Relaxed structures: Fm-3m KF(100) on P212121 As2O5(100)

5 cells of KF(100) on 1 of As2O5(100), with [031] along [010]; the film is strained by +3.7% and +1.6% in the plane and −0.8% along its normal. The learned potential PET-MAD placed the film on the substrate, for up to three pairs of terminations. DFT then relaxed up to 6 Å on each side of the interface, with the rest of the substrate held and the rest of the film rigid, and the same atoms of each slab alone.

The interface (32 As, 35 F, 35 K and 80 O atoms), relaxed in r2SCAN+rVV10:
182
Lattice="8.477 0 0 0 8.6553 0 0 0 51.2" pbc="T T F"
O 7.435 2.002 6.809
As 2.834 0.745 7.003
O 1.712 1.996 7.607
O 4.303 1.399 7.841
As 0.009 1.765 7.992
O 2.445 8.08 8.148
O 0.004 0.091 8.501
O 4.939 3.959 8.991
O 6.372 4.115 8.966
O 5.036 6.598 9.09
As 4.605 2.241 9.287
O 0.029 2.788 9.377
As 1.27 7.916 9.464
O 6.098 1.767 9.898
O 2.282 6.561 10.081
O 8.32 7.013 10.064
O 3.285 2.226 10.331
As 4.028 6.773 10.322
As 7.109 3.267 10.452
O 1.482 0.466 10.654
O 4.093 8.481 10.722
O 8.382 4.468 11.086
O 5.803 3.841 11.541
As 8.205 6.095 11.509
As 2.973 0.867 11.622
O 7.619 2.04 11.667
O 4.104 5.807 11.748
O 6.595 6.437 11.923
O 1.949 2.167 12.42
O 4.442 1.444 12.525
O 0.915 6.415 12.646
As 5.521 5.169 12.732
As 0.323 1.861 12.829
O 2.675 8.29 12.888
O 0.039 0.206 13.089
O 4.277 4.122 13.572
O 6.922 4.696 13.781
As 4.519 2.456 13.871
As 1.291 7.803 13.9
O 5.162 6.545 13.957
O 0.182 2.88 14.141
O 6.151 2.177 14.291
O 2.326 6.505 14.688
O 8.294 7.207 14.838
O 3.315 2.217 15.021
As 7.186 3.476 15.079
As 3.958 6.784 15.107
O 1.555 0.368 15.197
O 4.2 8.449 15.406
O 8.438 4.534 15.89
O 5.794 3.959 16.099
As 2.948 0.852 16.217
As 8.197 6.199 16.189
O 7.553 2.111 16.275
O 4.056 5.776 16.458
O 6.565 6.478 16.608
O 1.912 2.151 17.005
O 4.421 1.448 17.155
O 0.924 6.438 17.339
As 0.28 1.872 17.425
As 5.529 5.18 17.396
O 2.683 8.287 17.515
O 0.039 0.206 17.724
O 4.277 4.122 18.207
O 6.922 4.696 18.416
As 4.519 2.456 18.506
As 1.291 7.803 18.535
O 5.162 6.545 18.592
O 0.182 2.88 18.776
O 6.151 2.177 18.926
O 2.326 6.505 19.323
O 8.294 7.207 19.473
O 3.315 2.217 19.657
As 7.186 3.476 19.714
As 3.958 6.784 19.743
O 1.555 0.368 19.833
O 4.2 8.449 20.041
O 8.429 4.539 20.507
O 5.782 3.955 20.718
As 8.188 6.199 20.823
As 2.954 0.846 20.851
O 7.541 2.128 20.96
O 4.028 5.757 21.073
O 6.554 6.463 21.213
O 1.859 2.089 21.671
O 4.373 1.459 21.803
As 5.479 5.177 22.01
O 0.908 6.333 22.008
As 0.249 1.695 22.052
O 2.722 8.193 22.06
O 0.047 0.036 22.24
O 4.311 4.088 22.884
O 6.958 4.71 22.97
As 1.396 7.71 23.145
As 4.438 2.398 23.219
O 5.189 6.495 23.236
O 6.128 2.166 23.506
O 0.103 2.501 23.567
O 2.468 6.412 23.915
As 7.241 3.496 24.138
O 8.454 7.241 24.236
O 1.713 0.323 24.305
O 3.336 2.022 24.392
As 4.057 6.745 24.491
O 0.155 4.464 24.874
O 4.367 8.147 25.242
As 0.042 6.053 25.484
O 6.333 3.531 25.588
O 4.275 5.401 25.62
O 6.846 6.275 26.009
As 5.679 5.088 26.646
O 1.099 6.392 26.652
K 4.287 0.286 27.822
F 5.159 6.36 28.008
K 1.044 1.814 28.472
K 2.505 5.281 28.509
F 3.59 2.824 28.612
F 7.009 0.737 28.707
F 8.354 4.356 28.697
K 8.012 7.09 28.704
F 2.027 8.053 28.81
K 6.173 3.013 28.89
F 0.977 1.829 31.201
K 3.52 2.628 31.229
F 2.715 5.276 31.181
K 5.222 6.168 31.235
F 4.456 0.071 31.295
K 6.962 0.844 31.3
F 6.054 3.566 31.314
K 0.159 4.394 31.276
F 7.789 6.954 31.277
K 1.935 7.91 31.289
K 4.402 0.068 33.882
F 6.945 0.934 33.882
K 1.011 1.799 33.882
F 3.554 2.665 33.882
K 6.097 3.53 33.882
F 0.163 4.396 33.882
K 2.706 5.261 33.882
F 5.249 6.127 33.882
K 7.793 6.992 33.882
F 1.859 7.858 33.882
F 4.402 0.068 36.5
K 6.945 0.934 36.5
F 1.011 1.799 36.5
K 3.554 2.665 36.5
F 6.097 3.53 36.5
K 0.163 4.396 36.5
F 2.706 5.261 36.5
K 5.249 6.127 36.5
F 7.793 6.992 36.5
K 1.859 7.858 36.5
K 4.402 0.068 39.119
F 6.945 0.934 39.119
K 1.011 1.799 39.119
F 3.554 2.665 39.119
K 6.097 3.53 39.119
F 0.163 4.396 39.119
K 2.706 5.261 39.119
F 5.249 6.127 39.119
K 7.793 6.992 39.119
F 1.859 7.858 39.119
K 6.955 0.925 41.741
K 3.564 2.656 41.741
K 0.173 4.387 41.741
K 5.259 6.119 41.741
K 1.868 7.85 41.741
F 4.399 0.067 41.754
F 1.009 1.798 41.754
F 6.095 3.529 41.754
F 2.704 5.26 41.754
F 7.79 6.992 41.754
F 6.942 0.935 44.343
F 3.552 2.666 44.343
F 0.161 4.397 44.343
F 5.247 6.128 44.343
F 1.856 7.86 44.343
K 4.402 0.068 44.362
K 1.011 1.799 44.362
K 6.097 3.53 44.362
K 2.706 5.261 44.362
K 7.792 6.992 44.362

The slab of P212121 As2O5(100) alone (32 As and 80 O atoms), relaxed in r2SCAN+rVV10:
112
Lattice="8.477 0 0 0 8.6553 0 0 0 33.6" pbc="T T F"
O 7.435 2.002 6.745
As 2.834 0.745 6.941
O 1.712 1.996 7.544
O 4.303 1.399 7.778
As 0.009 1.765 7.929
O 2.445 8.08 8.085
O 0.004 0.091 8.438
O 4.939 3.959 8.928
O 6.372 4.115 8.903
O 5.036 6.598 9.027
As 4.605 2.241 9.224
O 0.029 2.788 9.313
As 1.27 7.916 9.401
O 6.098 1.767 9.835
O 2.282 6.561 10.018
O 8.32 7.013 10.001
O 3.285 2.226 10.268
As 4.028 6.773 10.258
As 7.109 3.267 10.389
O 1.482 0.466 10.591
O 4.093 8.481 10.659
O 8.382 4.468 11.023
As 8.205 6.095 11.446
O 5.803 3.841 11.478
As 2.973 0.867 11.559
O 7.619 2.04 11.604
O 4.104 5.807 11.686
O 6.595 6.437 11.86
O 1.949 2.167 12.357
O 4.442 1.444 12.462
O 0.915 6.415 12.583
As 5.521 5.169 12.669
As 0.323 1.861 12.766
O 2.675 8.29 12.825
O 0.039 0.206 13.026
O 4.277 4.122 13.509
O 6.922 4.696 13.718
As 4.519 2.456 13.808
As 1.291 7.803 13.836
O 5.162 6.545 13.894
O 0.182 2.88 14.078
O 6.151 2.177 14.228
O 2.326 6.505 14.625
O 8.294 7.207 14.775
O 3.315 2.217 14.958
As 7.186 3.476 15.016
As 3.958 6.784 15.044
O 1.555 0.368 15.134
O 4.2 8.449 15.343
O 8.438 4.534 15.827
O 5.794 3.959 16.036
As 8.197 6.199 16.125
As 2.948 0.852 16.154
O 7.553 2.111 16.212
O 4.056 5.776 16.395
O 6.565 6.478 16.545
O 1.912 2.151 16.942
O 4.421 1.448 17.092
As 5.529 5.18 17.334
O 0.924 6.438 17.276
As 0.28 1.872 17.362
O 2.683 8.287 17.452
O 0.039 0.206 17.661
O 4.277 4.122 18.144
As 4.519 2.456 18.443
O 6.922 4.696 18.353
O 5.162 6.545 18.529
As 1.291 7.803 18.472
O 0.182 2.88 18.713
O 6.151 2.177 18.863
O 2.326 6.505 19.26
O 8.294 7.207 19.41
O 3.315 2.217 19.594
As 7.186 3.476 19.651
As 3.958 6.784 19.68
O 1.555 0.368 19.77
O 4.2 8.449 19.979
O 8.435 4.536 20.453
O 5.776 3.948 20.642
As 8.15 6.193 20.74
As 2.967 0.875 20.796
O 7.533 2.107 20.884
O 4.002 5.739 21.005
O 6.52 6.448 21.1
O 1.853 2.172 21.538
O 4.398 1.5 21.733
As 5.443 5.139 21.944
O 0.869 6.388 21.928
As 0.265 1.806 21.993
O 2.696 8.305 22.089
O 0.073 0.174 22.385
O 4.336 4.036 22.864
O 6.96 4.751 22.872
O 5.187 6.5 23.114
As 1.361 7.691 23.085
As 4.428 2.303 23.268
O 6.201 2.183 23.506
O 0.13 2.69 23.458
O 2.476 6.525 23.894
As 7.184 3.589 24.091
O 2.23 1.611 24.206
O 0.036 7.263 24.242
As 4.107 6.92 24.352
O 2.001 0.438 24.572
O 4.397 8.451 24.797
O 0.022 4.472 24.969
O 6.065 3.739 25.442
O 4.238 5.735 25.62
As 0.014 6.12 25.552
O 6.788 6.364 25.912
As 5.641 5.139 26.519
O 1.047 6.342 26.755

The strained slab of Fm-3m KF(100) alone (35 F and 35 K atoms), relaxed in r2SCAN+rVV10:
70
Lattice="8.477 0 0 0 8.6553 0 0 0 28.8" pbc="T T F"
K 4.101 1.665 6.537
K 7.488 3.391 6.536
K 2.402 5.126 6.538
K 5.793 6.852 6.535
K 0.707 8.585 6.536
F 6.637 0.796 6.556
F 1.551 2.526 6.555
F 4.942 4.257 6.556
F 8.335 5.989 6.557
F 3.247 7.719 6.557
F 7.486 3.395 9.15
F 5.79 6.853 9.149
K 6.642 0.794 9.162
F 4.096 1.664 9.15
K 1.555 2.531 9.161
K 4.947 4.262 9.165
F 2.399 5.124 9.152
K 8.339 5.986 9.162
K 3.25 7.721 9.163
F 0.703 8.585 9.15
F 6.642 0.794 11.784
K 4.099 1.66 11.784
F 1.556 2.525 11.784
K 7.49 3.391 11.784
F 4.947 4.256 11.784
K 2.404 5.122 11.784
F 8.338 5.987 11.784
K 5.794 6.853 11.784
F 3.251 7.718 11.784
K 0.708 8.584 11.784
K 6.642 0.794 14.403
F 4.099 1.66 14.403
K 1.556 2.525 14.403
F 7.49 3.391 14.403
K 4.947 4.256 14.403
F 2.404 5.122 14.403
K 8.338 5.987 14.403
F 5.794 6.853 14.403
K 3.251 7.718 14.403
F 0.708 8.584 14.403
F 6.642 0.794 17.021
K 4.099 1.66 17.021
F 1.556 2.525 17.021
K 7.49 3.391 17.021
F 4.947 4.256 17.021
K 2.404 5.122 17.021
F 8.338 5.987 17.021
K 5.794 6.853 17.021
F 3.251 7.718 17.021
K 0.708 8.584 17.021
K 6.652 0.802 19.644
K 1.566 2.534 19.644
K 4.956 4.265 19.644
K 8.347 5.996 19.644
K 3.261 7.727 19.644
F 4.097 1.661 19.656
F 7.487 3.392 19.656
F 2.401 5.123 19.656
F 5.792 6.854 19.656
F 0.706 8.585 19.656
F 6.64 0.792 22.245
F 1.554 2.523 22.245
F 4.944 4.255 22.245
F 8.335 5.986 22.245
F 3.249 7.717 22.245
K 4.099 1.66 22.265
K 7.49 3.391 22.265
K 2.403 5.122 22.265
K 5.794 6.853 22.265
K 0.708 8.584 22.265

The interface (32 As, 35 F, 35 K and 80 O atoms), relaxed in r2SCAN+rVV10:
182
Lattice="8.477 0 0 0 8.6553 0 0 0 51.2" pbc="T T F"
O 8.243 7.532 6.659
As 7.152 3.604 6.984
O 8.374 4.795 7.491
O 7.863 2.22 7.931
As 8.109 6.497 7.868
O 5.812 4.053 8.071
O 6.463 6.48 8.483
O 4.455 1.481 8.886
O 2.019 0.059 9.051
O 1.855 1.462 9.195
O 0.737 6.538 9.19
As 0.133 1.795 9.394
As 5.693 5.181 9.438
O 8.089 0.258 9.853
O 4.339 4.175 10.058
As 4.524 2.396 10.199
O 4.891 6.612 10.195
As 1.076 7.853 10.402
O 6.987 4.863 10.489
O 0.18 3.012 10.563
O 6.204 2.307 10.715
O 2.277 6.564 11.036
O 8.23 7.183 11.42
O 3.416 2.224 11.502
As 3.874 6.798 11.546
As 7.193 3.47 11.647
O 1.51 0.391 11.698
O 4.178 8.437 11.855
O 8.459 4.493 12.486
As 2.953 0.875 12.676
O 7.585 2.065 12.741
O 5.804 3.92 12.662
As 8.188 6.153 12.741
O 4.058 5.778 12.865
O 6.565 6.478 13.108
O 1.912 2.151 13.505
O 4.421 1.448 13.655
O 0.924 6.438 13.838
As 0.28 1.872 13.925
As 5.529 5.18 13.896
O 2.683 8.287 14.014
O 0.039 0.206 14.223
O 4.277 4.122 14.707
O 6.922 4.696 14.916
As 4.519 2.456 15.006
As 1.291 7.803 15.034
O 5.162 6.545 15.092
O 0.182 2.88 15.275
O 6.151 2.177 15.425
O 2.326 6.505 15.822
O 8.294 7.207 15.972
O 3.315 2.217 16.156
As 7.186 3.476 16.213
As 3.958 6.784 16.242
O 1.555 0.368 16.332
O 4.2 8.449 16.541
O 8.438 4.534 17.024
O 5.794 3.959 17.233
As 8.197 6.199 17.323
As 2.948 0.852 17.352
O 7.553 2.111 17.409
O 4.056 5.776 17.593
O 6.565 6.478 17.743
O 1.912 2.151 18.14
O 4.421 1.448 18.29
As 5.529 5.18 18.531
O 0.924 6.438 18.474
As 0.28 1.872 18.56
O 2.683 8.287 18.65
O 0.039 0.206 18.858
O 4.277 4.122 19.342
As 4.519 2.456 19.641
O 6.922 4.696 19.551
O 5.162 6.545 19.727
As 1.291 7.803 19.669
O 0.182 2.88 19.911
O 6.151 2.177 20.061
O 2.352 6.538 20.489
O 8.318 7.239 20.66
O 3.347 2.269 20.821
O 1.571 0.404 20.914
As 7.157 3.475 20.857
As 3.987 6.815 20.899
O 4.207 8.49 21.173
O 8.366 4.589 21.649
O 5.702 3.996 21.757
As 2.934 0.908 21.943
As 7.992 6.22 21.95
O 7.517 2.146 22.082
O 4.011 5.871 22.317
O 6.389 6.585 22.277
O 1.863 2.083 22.769
O 4.308 1.405 23.07
As 5.467 5.112 23.145
O 2.651 8.21 23.18
As 0.216 1.914 23.273
O 0.559 6.36 23.316
O 8.467 0.143 23.382
O 4.138 4.063 23.906
O 6.753 4.784 24.108
As 1.271 7.773 24.051
As 4.459 2.465 24.388
O 0.18 2.681 24.679
O 4.946 6.54 24.776
O 2.083 6.571 25.104
O 5.755 2.102 25.28
O 3.006 2.481 25.515
O 1.066 0.147 25.627
As 3.681 6.941 25.74
O 3.691 0.066 25.756
As 2.336 1.102 26.266
K 7.374 3.867 26.398
F 1.158 2.112 27.105
O 3.63 6.454 27.312
K 5.527 1.171 27.744
F 2.823 0.764 27.936
K 2.578 4.164 28.145
F 5.078 3.554 28.304
F 0.122 5.084 28.318
K 0.892 7.427 28.281
K 6.049 5.886 28.417
F 7.065 8.142 28.501
F 2.586 4.271 30.808
F 4.267 0.776 30.906
K 1.733 1.657 30.894
K 5.16 3.322 30.882
K 0.003 5.023 30.899
K 3.474 6.885 30.949
F 0.991 7.712 30.871
F 7.706 2.483 31.004
F 5.928 5.967 30.96
K 6.856 8.615 30.953
K 4.288 0.781 33.531
F 1.745 1.647 33.531
K 7.679 2.512 33.531
F 5.136 3.378 33.531
K 2.593 4.243 33.531
F 0.05 5.109 33.531
K 5.984 5.974 33.531
F 3.44 6.84 33.531
K 0.897 7.706 33.531
F 6.831 8.571 33.531
F 4.288 0.781 36.15
K 1.745 1.647 36.15
F 7.679 2.512 36.15
K 5.136 3.378 36.15
F 2.593 4.243 36.15
K 0.05 5.109 36.15
F 5.984 5.974 36.15
K 3.44 6.84 36.15
F 0.897 7.706 36.15
K 6.831 8.571 36.15
K 4.288 0.781 38.768
F 1.745 1.647 38.768
K 7.679 2.512 38.768
F 5.136 3.378 38.768
K 2.593 4.243 38.768
F 0.05 5.109 38.768
K 5.984 5.974 38.768
F 3.44 6.84 38.768
K 0.897 7.706 38.768
F 6.831 8.571 38.768
F 4.286 0.782 41.403
K 1.755 1.655 41.391
F 7.677 2.513 41.403
K 5.146 3.386 41.391
F 2.59 4.244 41.403
K 0.059 5.117 41.391
F 5.981 5.975 41.403
K 3.45 6.848 41.391
F 0.895 7.707 41.403
K 6.841 8.579 41.391
K 4.288 0.782 44.012
F 1.743 1.645 43.992
K 7.679 2.513 44.012
F 5.133 3.376 43.992
K 2.592 4.244 44.012
F 0.047 5.107 43.992
K 5.983 5.975 44.012
F 3.438 6.838 43.992
K 0.897 7.706 44.012
F 6.829 8.569 43.992

The interface (32 As, 35 F, 35 K and 80 O atoms), relaxed in r2SCAN+rVV10:
182
Lattice="8.477 0 0 0 8.6553 0 0 0 51.2" pbc="T T F"
O 7.46 2.212 6.859
O 1.593 1.236 7.755
O 4.351 1.168 7.806
O 1.888 8.498 7.955
As 8.322 1.661 8.094
As 5.561 5.019 8.127
O 4.284 3.909 8.723
O 8.014 0.108 8.82
As 4.475 2.191 9.032
O 4.971 6.494 9.081
O 6.882 4.634 9.202
O 0.086 2.736 9.427
As 1.028 7.979 9.454
O 6.08 2.087 9.693
O 2.28 6.628 9.708
O 8.324 6.819 10.039
O 3.3 2.152 10.314
As 3.882 6.777 10.329
As 7.144 3.337 10.417
O 1.429 0.397 10.697
O 4.11 8.427 10.677
O 8.43 4.377 11.293
O 5.777 3.91 11.462
As 8.202 6.02 11.545
As 2.971 0.901 11.566
O 7.524 2.022 11.644
O 4.021 5.786 11.687
O 6.591 6.431 11.902
O 1.916 2.174 12.371
O 4.447 1.439 12.485
O 0.958 6.446 12.588
As 5.522 5.154 12.701
As 0.282 1.867 12.764
O 2.687 8.304 12.841
O 0.039 0.206 13.043
O 4.277 4.122 13.527
O 6.922 4.696 13.736
As 4.519 2.456 13.825
O 5.162 6.545 13.912
As 1.291 7.803 13.854
O 0.182 2.88 14.095
O 6.151 2.177 14.245
O 2.326 6.505 14.642
O 8.294 7.207 14.792
O 3.315 2.217 14.976
As 7.186 3.476 15.033
As 3.958 6.784 15.062
O 1.555 0.368 15.152
O 4.2 8.449 15.361
O 8.438 4.534 15.844
O 5.794 3.959 16.053
As 8.197 6.199 16.143
As 2.948 0.852 16.172
O 7.553 2.111 16.229
O 4.056 5.776 16.413
O 6.565 6.478 16.563
O 1.912 2.151 16.96
O 4.421 1.448 17.11
O 0.924 6.438 17.294
As 0.28 1.872 17.38
As 5.529 5.18 17.351
O 2.683 8.287 17.47
O 0.039 0.206 17.678
O 4.277 4.122 18.162
O 6.922 4.696 18.371
As 4.519 2.456 18.46
O 5.162 6.545 18.547
As 1.291 7.803 18.489
O 0.182 2.88 18.731
O 6.151 2.177 18.88
O 2.326 6.505 19.277
O 8.294 7.207 19.427
O 3.315 2.217 19.611
As 7.186 3.476 19.669
As 3.958 6.784 19.697
O 1.555 0.368 19.787
O 4.2 8.449 19.996
O 8.431 4.536 20.462
O 5.815 3.959 20.715
As 2.945 0.834 20.816
As 8.198 6.195 20.768
O 7.581 2.127 20.885
O 4.06 5.75 21.017
O 6.579 6.479 21.213
O 1.913 2.128 21.62
O 4.408 1.43 21.757
O 0.967 6.388 21.864
As 0.29 1.8 22.016
As 5.514 5.204 22.005
O 2.703 8.242 22.068
O 0.075 0.148 22.239
O 4.322 4.088 22.828
O 6.936 4.745 23.047
As 4.627 2.428 23.088
As 1.327 7.716 23.096
O 5.106 6.528 23.177
O 6.264 2.189 23.382
O 0.243 2.711 23.466
O 2.369 6.465 23.896
O 8.345 7.185 23.991
As 7.347 3.545 24.231
O 1.619 0.354 24.33
O 3.619 2.161 24.422
As 3.993 6.572 24.476
O 4.218 8.25 24.877
O 0.128 4.619 24.998
As 2.947 0.753 25.378
As 8.255 6.266 25.443
O 6.66 3.128 25.67
O 4.163 5.532 25.716
O 6.714 6.462 25.982
O 1.018 6.751 26.457
K 2.532 5.149 28.126
K 7.487 3.374 28.271
K 5.709 6.844 28.337
F 1.613 2.526 28.431
F 3.27 7.887 28.433
K 0.706 8.631 28.421
K 4.195 1.747 28.48
F 8.402 5.942 28.497
F 6.66 0.79 28.552
F 4.986 4.249 28.615
K 1.583 2.571 31.02
F 7.523 3.409 31.036
F 2.432 5.156 31.022
K 3.271 7.733 31.031
K 6.67 0.806 31.083
F 4.12 1.677 31.08
K 4.974 4.289 31.105
K 8.369 5.993 31.06
F 5.823 6.871 31.055
F 0.734 8.597 31.059
F 6.669 0.815 33.678
K 4.126 1.68 33.678
F 1.583 2.546 33.678
K 7.517 3.411 33.678
F 4.973 4.277 33.678
K 2.43 5.142 33.678
F 8.364 6.008 33.678
K 5.821 6.873 33.678
F 3.278 7.739 33.678
K 0.735 8.604 33.678
K 6.669 0.815 36.297
F 4.126 1.68 36.297
K 1.583 2.546 36.297
F 7.517 3.411 36.297
K 4.973 4.277 36.297
F 2.43 5.142 36.297
K 8.364 6.008 36.297
F 5.821 6.873 36.297
K 3.278 7.739 36.297
F 0.735 8.604 36.297
F 6.669 0.815 38.915
K 4.126 1.68 38.915
F 1.583 2.546 38.915
K 7.517 3.411 38.915
F 4.973 4.277 38.915
K 2.43 5.142 38.915
F 8.364 6.008 38.915
K 5.821 6.873 38.915
F 3.278 7.739 38.915
K 0.735 8.604 38.915
K 6.679 0.823 41.537
K 1.592 2.554 41.537
K 4.983 4.285 41.537
K 8.374 6.016 41.537
K 3.288 7.747 41.537
F 4.123 1.681 41.55
F 7.514 3.412 41.55
F 2.428 5.143 41.55
F 5.819 6.874 41.55
F 0.733 8.605 41.55
F 6.667 0.813 44.139
F 1.58 2.544 44.139
F 4.971 4.275 44.139
F 8.362 6.006 44.139
F 3.276 7.737 44.139
K 4.126 1.681 44.158
K 7.516 3.412 44.158
K 2.43 5.143 44.158
K 5.821 6.874 44.158
K 0.735 8.605 44.158
